Relaxed surfaces of Ti2WIn (Fm-3m)

Miller indices refer to the conventional cell with roughly a = 6.5 Å. A slab's termination, or an adsorbate's site, needn't be the most stable one. Unless it was free, the lattice is the bulk crystal's, which may come from another functional.

A (110) slab with OH added as an adsorbate (HIn8OTi16W8), relaxed in RPBE with the first 16 atoms held:
34
Lattice="4.6461 6.5706 0 -4.6461 6.5706 0 0 0 21.7092" pbc="T T F"
In 0 3.285 5.872
In 0 9.856 5.872
W 0 0 6.25
Ti -2.323 5.016 6.229
Ti 2.323 5.016 6.229
W 0 6.571 6.25
Ti -2.323 8.125 6.229
Ti 2.323 8.125 6.229
Ti 0 1.606 8.322
Ti 0 4.965 8.322
Ti 0 8.176 8.322
Ti 0 11.536 8.322
W -2.323 3.285 8.376
W 2.323 3.285 8.376
In -2.323 6.571 8.641
In 2.323 6.571 8.641
In -0.002 3.285 10.597
In 0.039 9.856 10.595
W -0.007 0.026 10.822
W -0.007 6.544 10.823
Ti -2.33 4.913 10.879
Ti 2.344 4.884 10.864
Ti 2.316 8.228 10.88
Ti -2.302 8.257 10.864
W -2.292 9.855 12.933
W 2.114 9.856 12.916
Ti 0.019 1.75 13.045
Ti 0.018 4.82 13.047
Ti -0.021 8.275 12.986
Ti -0.021 11.436 12.986
In -2.351 6.583 13.298
In 2.295 6.558 13.298
O -0.822 3.285 14.29
H -0.931 3.293 15.255

A (110) slab with OH added as an adsorbate (HIn8OTi16W8), relaxed in RPBE with the first 16 atoms held:
34
Lattice="4.6461 6.5706 0 -4.6461 6.5706 0 0 0 21.7092" pbc="T T F"
In 0 3.285 5.872
In 0 9.856 5.872
W 0 0 6.25
Ti -2.323 5.016 6.229
Ti 2.323 5.016 6.229
W 0 6.571 6.25
Ti -2.323 8.125 6.229
Ti 2.323 8.125 6.229
Ti 0 1.606 8.322
Ti 0 4.965 8.322
Ti 0 8.176 8.322
Ti 0 11.536 8.322
W -2.323 3.285 8.376
W 2.323 3.285 8.376
In -2.323 6.571 8.641
In 2.323 6.571 8.641
In 0 3.285 10.591
In 0 9.856 10.58
W 0 6.573 10.815
W 0 13.139 10.815
Ti -2.33 4.893 10.878
Ti 2.33 4.893 10.878
Ti -2.316 8.248 10.878
Ti 2.316 8.248 10.878
Ti 0 1.655 12.982
Ti 0 4.918 12.981
Ti 0 8.342 13
W -2.247 9.856 12.952
W 2.247 9.856 12.952
Ti 0 11.37 13.001
In -2.323 6.571 13.315
In 2.323 6.571 13.315
O 0 3.287 14.302
H 0 3.289 15.274
